Relaxed structures: Fm-3m Al(111) on Fm-3m Rb2O(111)

3 cells of Al(111) on 1 of Rb2O(111), with [11-2] along [10-1]; the film is strained by −2.7% and −2.7% in the plane and +2.2% along its normal. The learned potential PET-MAD placed the film on the substrate, for up to three pairs of terminations. DFT then relaxed up to 6 Å on each side of the interface, with the rest of the substrate held and the rest of the film rigid, and the same atoms of each slab alone.

The interface (18 Al, 5 O and 10 Rb atoms), relaxed in r2SCAN+rVV10:
33
Lattice="4.7417 0 0 -2.3708 4.1064 0 0 0 48" pbc="T T F"
Rb 2.376 1.365 7.407
O -0.007 2.737 8.576
Rb -2.368 4.105 9.524
Rb 0 2.737 11.489
O 0 0 12.47
Rb 2.371 1.369 13.438
Rb 0 0 15.374
O 2.371 1.369 16.342
Rb 0 2.738 17.31
Rb 2.371 1.369 19.246
O 0 2.738 20.213
Rb -0.002 0.003 21.226
Rb -0.005 2.754 23.219
O -0.007 0.019 24.015
Rb 2.356 1.385 25.287
Al 3.138 0.039 28.837
Al 0.761 1.41 28.833
Al -1.604 2.782 28.834
Al -0.021 0.051 31.2
Al 2.35 1.42 31.203
Al -0.021 2.788 31.198
Al 1.559 0.049 33.569
Al -0.811 1.418 33.569
Al 1.559 2.787 33.569
Al 3.14 0.049 35.917
Al 0.769 1.418 35.917
Al -1.602 2.787 35.917
Al -0.016 0.044 38.266
Al 2.355 1.413 38.266
Al -0.016 2.781 38.266
Al 1.565 0.04 40.632
Al -0.806 1.409 40.632
Al 1.565 2.778 40.632

The slab of Fm-3m Rb2O(111) alone (5 O and 10 Rb atoms), relaxed in r2SCAN+rVV10:
15
Lattice="4.7417 0 0 -2.3708 4.1064 0 0 0 32" pbc="T T F"
Rb 2.376 1.365 7.063
O -0.007 2.737 8.232
Rb -2.368 4.105 9.18
Rb 0 2.737 11.145
O 0 0 12.127
Rb 2.371 1.369 13.095
Rb 0 0 15.03
O 2.371 1.369 15.998
Rb 0 2.738 16.966
Rb 2.371 1.369 18.902
O 0 2.738 19.87
Rb 0 0 20.841
Rb -0.001 2.739 22.79
O -0.001 0.001 23.742
Rb 2.372 1.369 24.839

The strained slab of Fm-3m Al(111) alone (18 Al atoms), relaxed in r2SCAN+rVV10:
18
Lattice="4.7417 0 0 -2.3708 4.1064 0 0 0 25.6" pbc="T T F"
Al 3.132 0.052 6.913
Al 0.762 1.42 6.914
Al -1.61 2.79 6.912
Al -0.023 0.048 9.274
Al 2.348 1.417 9.274
Al -0.023 2.785 9.274
Al 1.555 0.05 11.625
Al -0.816 1.419 11.625
Al 1.555 2.788 11.625
Al 3.136 0.05 13.973
Al 0.765 1.419 13.973
Al -1.606 2.788 13.973
Al -0.021 0.045 16.321
Al 2.35 1.413 16.321
Al -0.02 2.782 16.321
Al 1.56 0.041 18.688
Al -0.81 1.41 18.688
Al 1.56 2.779 18.688
